Relaxed surfaces of SnCa2O4 (Pbam)

Miller indices refer to the conventional cell with roughly a = 5.7 Å, b = 9.7 Å, c = 3.3 Å. A slab's termination, or an adsorbate's site, needn't be the most stable one. Unless it was free, the lattice is the bulk crystal's, which may come from another functional.

A (201) slab (20 Ca, 40 O and 10 Sn atoms), relaxed in r2SCAN:
70
Lattice="8.6989 0 0 0 9.7132 0 0 0 25.1979" pbc="T T F"
Ca 1.116 1.965 7.613
Ca 5.465 2.892 7.613
O 3.381 1.958 7.698
O 7.73 2.898 7.698
O 5.811 0.496 8.282
O 1.462 4.361 8.282
O 6.134 5.161 8.389
O 1.784 9.409 8.389
Sn 3.835 0.147 8.52
Sn 8.184 4.71 8.52
Ca 2.229 6.716 8.849
O 8.58 6.662 8.776
O 4.23 7.908 8.776
Ca 6.578 7.854 8.849
Ca 7.206 1.636 9.716
Ca 2.856 3.22 9.716
O 0.844 1.907 9.883
O 5.193 2.949 9.883
Sn 1.317 0.004 10.436
Sn 5.667 4.853 10.436
O 3.414 0.485 10.504
O 7.764 4.371 10.504
O 3.593 5.354 10.517
O 7.943 9.216 10.517
O 6.184 6.756 10.933
O 1.835 7.813 10.933
Ca 8.525 6.652 11.161
Ca 4.176 7.918 11.161
Ca 4.741 1.79 11.888
Ca 0.392 3.066 11.888
O 7.078 1.869 12.04
O 2.728 2.988 12.04
O 0.965 0.471 12.49
O 5.314 4.386 12.49
Sn 7.587 0 12.599
Sn 3.237 4.857 12.599
O 1.161 5.328 12.708
O 5.51 9.242 12.708
O 3.746 6.725 13.158
O 8.096 7.844 13.158
Ca 6.083 6.647 13.31
Ca 1.734 7.923 13.31
Ca 2.299 1.795 14.037
Ca 6.648 3.062 14.037
O 4.64 1.9 14.265
O 0.291 2.957 14.265
O 7.231 0.498 14.681
O 2.882 4.359 14.681
O 7.41 5.342 14.694
O 3.061 9.228 14.694
Sn 0.808 4.86 14.761
Sn 5.158 9.709 14.761
O 1.282 6.764 15.315
O 5.631 7.806 15.315
Ca 3.619 6.493 15.482
Ca 7.968 8.077 15.482
Ca 8.596 1.86 16.349
Ca 4.246 2.997 16.349
O 2.245 1.805 16.422
O 6.594 3.051 16.422
Sn 6.99 5.003 16.678
Sn 2.64 9.566 16.678
O 4.691 0.304 16.809
O 0.341 4.553 16.809
O 5.013 5.352 16.916
O 0.663 9.217 16.916
O 7.443 6.815 17.5
O 3.094 7.755 17.5
Ca 1.01 6.821 17.585
Ca 5.359 7.748 17.585

A (131) slab (20 Ca, 40 O and 10 Sn atoms), relaxed in r2SCAN:
70
Lattice="6.6081 0 0 -1.7649 12.9191 0 0 0 26.1863" pbc="T T F"
O 5.158 0.288 7.576
Ca 1.314 4.23 7.688
Ca 3.958 2.2 7.78
O 5.687 3.724 7.881
O 1.756 2.125 8.218
O 0.404 6.035 8.693
O 3.21 4.523 9.032
Sn 3.746 11.987 8.997
Sn 5.18 5.306 9.051
O 1.643 8.878 9.47
Ca -0.154 2.329 9.623
O 4.428 7.005 9.735
Ca 2.243 0.566 9.845
Ca -0.521 8.559 9.799
O 4.39 10.283 9.829
O 2.012 11.8 9.947
Ca 2.14 6.754 10.003
O 4.163 1.865 10.051
O 0.001 0.125 10.295
O 5.389 4.287 10.821
Sn 2.366 9.972 10.924
Sn 3.409 3.529 10.965
O 1.501 2.65 11.204
O 0.179 7.045 11.551
Ca 4.691 0.473 11.857
O 2.747 5.211 11.854
O 0.489 9.884 11.942
Ca -1.165 11.485 11.961
Ca 4.54 6.716 12.107
O 2.429 0.024 12.185
O 2.828 8.3 12.159
Ca 0.495 4.848 12.281
O 3.187 11.105 12.42
O 3.709 2.54 12.844
Sn 1.765 1.687 13.093
Sn 0.882 8.146 13.093
O 6.429 0.833 13.342
O 5.186 5.188 13.767
Ca 1.27 11.444 13.905
O 1.101 3.349 14.001
O -1.063 7.992 14.027
Ca 3.833 9.576 14.079
Ca 2.93 4.807 14.225
O 1.276 6.408 14.244
Ca 5.447 2.9 14.329
O -0.982 11.082 14.333
O 1.586 9.247 14.635
O 2.028 0.723 14.982
Sn -1.644 12.764 15.222
Sn -0.601 6.32 15.262
O 2.984 12.005 15.365
O 3.529 3.248 15.891
O 5.975 1.508 16.135
O -0.247 4.492 16.239
Ca -0.375 9.538 16.183
Ca 1.287 2.807 16.341
O 3.983 6.01 16.357
Ca 2.285 7.734 16.387
O 3.945 9.287 16.451
Ca 3.683 1.045 16.563
O 0.122 7.414 16.716
Sn 3.193 10.986 17.135
Sn 4.627 4.305 17.189
O -1.445 11.769 17.154
O 1.361 10.258 17.493
O 1.774 1.248 17.968
O 2.686 12.568 18.305
Ca 6.18 1.173 18.406
Ca 0.451 12.063 18.498
O 4.98 3.086 18.61

A (311) slab (28 Ca, 56 O and 14 Sn atoms), relaxed in r2SCAN:
98
Lattice="10.2477 0 0 -3.1231 10.9206 0 0 0 26.7693" pbc="T T F"
O 1.745 2.175 7.565
Ca 1.434 0 7.656
O -1.251 8.767 8.176
O 6.224 9.648 8.194
O 3.579 4.497 8.421
Ca 3.988 8.418 8.492
Ca 0.086 6.965 8.591
Sn 3.386 2.445 8.668
O 3.631 0.387 8.781
Sn 7.263 7.93 8.815
O 8.119 6.122 8.942
O 5.478 6.991 8.923
Ca 0.185 2.722 9.146
O 0.647 4.935 9.24
Ca 5.88 4.766 9.303
O 5.251 2.569 9.437
O 8.275 1.47 9.743
O 2.373 7.26 9.733
O 0.782 0.497 9.796
Ca 5.786 0.462 9.954
Sn 2.497 5.112 10.06
Sn 6.095 10.575 10.135
Ca -0.569 9.877 10.235
O 4.275 9.631 10.332
O 2.485 2.972 10.467
O 7.048 8.717 10.693
Ca -1.012 5.295 10.817
O -0.299 7.606 10.768
O 4.275 5.227 11.096
Ca 5.025 7.403 11.219
O -0.325 3.144 11.438
O 7.157 4.135 11.357
O 1.441 9.859 11.524
Sn 8.129 2.252 11.707
Ca 4.685 2.994 11.677
Sn 1.498 7.728 11.703
Ca 1.322 1.53 11.858
O 6.343 1.335 12.028
O 1.58 5.632 11.953
O 9.1 0.357 12.147
O -1.331 10.241 12.433
Ca -1.891 7.97 12.477
O 3.282 7.826 12.67
Ca 3.871 10.1 12.676
O -1.326 5.766 13.064
O 6.224 6.77 13.05
O 3.483 1.55 13.206
Ca 3.626 5.56 13.34
Ca 0.375 4.194 13.429
Sn 7.125 4.877 13.385
Sn 0.439 10.337 13.385
O 0.519 8.204 13.563
O 8.025 2.984 13.719
O 5.327 3.989 13.705
O 0.719 1.929 14.1
Ca -2.992 10.575 14.093
Ca 5.893 1.784 14.292
O 2.209 10.434 14.336
O 5.15 9.397 14.623
O -2.341 8.419 14.741
O 2.422 4.122 14.817
Ca 2.679 8.224 14.911
Sn 2.504 2.027 15.066
Ca -0.683 6.76 15.093
Sn 6.12 7.502 15.062
O -0.562 10.816 15.245
O 4.326 6.611 15.331
O 7.093 5.619 15.412
Ca 9.224 2.351 15.55
O -0.273 4.527 15.673
O 4.301 2.148 16.001
Ca 5.013 4.459 15.953
O 7.201 1.037 16.076
O 1.516 6.782 16.302
O 9.974 0.123 16.438
Ca 1.448 10.797 16.534
Sn 5.031 10.1 16.634
Sn 1.504 4.642 16.709
Ca -1.784 9.292 16.816
O 1.628 2.495 17.037
O 5.974 8.284 17.026
O 3.22 9.257 16.973
O -1.249 7.185 17.332
O 3.355 4.819 17.529
Ca 8.369 4.988 17.466
Ca 3.817 7.032 17.623
O 8.771 2.764 17.846
O 6.13 3.633 17.827
Sn 6.986 1.824 17.954
O 0.371 9.368 17.988
Sn 0.615 7.309 18.102
Ca 3.915 2.789 18.178
Ca 0.013 1.336 18.278
O 0.423 5.257 18.348
O 8.026 0.106 18.575
O 5.253 0.987 18.593
Ca 2.568 9.754 19.113
O 2.256 7.579 19.204

A (231) slab (24 Ca, 48 O and 12 Sn atoms), relaxed in r2SCAN with the first 32 atoms held:
84
Lattice="8.6989 0 0 -1.3407 11.6712 0 0 0 25.7857" pbc="T T F"
Ca -0.96 9.891 10.925
O 1.382 9.696 11.024
O 3.601 0.791 11.095
O 4.308 3.809 11.1
Ca 6.65 3.794 11.318
O 1.705 5.247 11.472
Sn 3.793 5.692 11.651
O 5.882 6.137 11.831
Ca 0.937 7.59 11.984
O 3.279 7.575 12.202
O 3.986 10.593 12.207
O 6.205 1.688 12.279
Ca -0.152 1.493 12.377
Sn 1.897 10.93 12.549
Ca 5.287 8.695 12.72
O 7.628 8.5 12.819
O 1.855 2.614 12.895
O -0.192 11.267 12.891
Ca 4.197 2.598 13.113
O 7.951 4.051 13.267
Sn 1.341 4.496 13.446
O 3.43 4.941 13.626
Ca 7.183 6.395 13.78
O 0.826 6.379 13.997
O 1.533 9.397 14.002
O 3.752 0.493 14.074
Ca 6.094 0.297 14.172
Sn -0.556 9.734 14.344
Ca 2.834 7.499 14.515
O 5.176 7.304 14.614
O 8.102 1.418 14.69
O 6.054 10.071 14.686
O 0.567 6.311 7.505
Ca 2.729 6.374 7.817
O 6.566 7.737 7.991
Sn -0.041 8.024 8.245
O 1.956 8.556 8.384
Ca 5.862 9.855 8.46
O 2.587 4.282 8.643
O -0.568 9.939 8.587
O 1.314 1.149 8.752
Ca 4.786 3.972 8.856
Ca 1.475 10.943 8.957
Sn 8.189 1.543 9.234
O 6.222 1.963 9.234
O 3.857 10.839 9.195
Ca 0.393 5.024 9.38
O 6.736 4.97 9.353
O 4.182 6.458 9.646
Sn 6.24 6.863 9.858
O -0.396 7.281 10.141
Ca 3.368 8.786 10.207
Ca 2.316 2.785 10.442
O 5.734 8.777 10.44
O 7.721 0.026 10.474
O -0.021 2.957 10.512
Sn 5.616 0.41 10.737
Ca 1.729 1.4 14.927
O 5.505 2.944 14.933
Sn 7.596 3.302 15.22
O 0.967 3.759 15.422
Ca 4.721 5.235 15.659
O 7.035 5.155 15.837
O -0.9 8.144 15.791
O -0.045 10.908 15.994
Ca 2.314 10.855 16.043
Sn 5.723 8.588 16.146
O 3.644 8.972 16.223
Ca 0.357 6.15 16.341
O 5.558 0.302 16.428
O 2.669 6.116 16.487
Ca 7.776 0.185 16.739
O 3.042 1.719 16.76
Sn 5.002 2.182 16.776
O 7.1 2.508 17.152
Ca 2.141 3.888 17.48
O 4.606 3.936 17.644
O 5.168 7.083 17.606
O 6.315 9.81 17.625
Sn 3.255 7.609 17.66
Ca -0.281 9.308 17.685
Ca 6.885 4.59 18.136
O 0.31 4.926 18.166
O 1.658 8.449 18.306

A (110) slab (12 Ca, 24 O and 6 Sn atoms), relaxed in r2SCAN:
42
Lattice="3.2662 0 0 0 11.2848 0 0 0 28.7522" pbc="T T F"
O 0 1.429 7.828
Ca 1.633 8.173 7.78
O 1.633 5.779 8.072
Ca 1.633 2.815 8.264
O 1.633 10.211 8.649
O 0 7.852 9.167
Sn 0 0.127 9.325
Sn 0 5.797 9.445
O 0 3.813 9.703
O 1.633 1.237 10.274
Ca 1.633 8.66 10.744
O 1.633 6.101 10.804
O 0 10.272 11.056
Ca 1.633 3.355 11.349
Ca 1.633 11.26 12.413
O 0 4.331 12.745
O 1.633 8.489 13.027
Ca 1.633 5.982 13.175
O 1.633 2.059 13.496
O 0 10.781 14.076
Sn 0 3.13 14.376
Sn 0 8.773 14.376
O 0 6.764 14.676
O 1.633 4.202 15.256
Ca 1.633 0.279 15.578
O 1.633 9.056 15.725
O 0 1.93 16.007
Ca 1.633 6.286 16.339
Ca 1.633 2.905 17.403
O 0 7.273 17.696
O 1.633 0.159 17.948
Ca 1.633 8.886 18.008
O 1.633 5.024 18.478
O 0 2.448 19.049
Sn 0 0.464 19.307
Sn 0 6.133 19.427
O 0 9.694 19.585
O 1.633 7.334 20.103
Ca 1.633 3.445 20.488
O 1.633 0.481 20.68
O 0 4.832 20.924
Ca 1.633 9.373 20.972
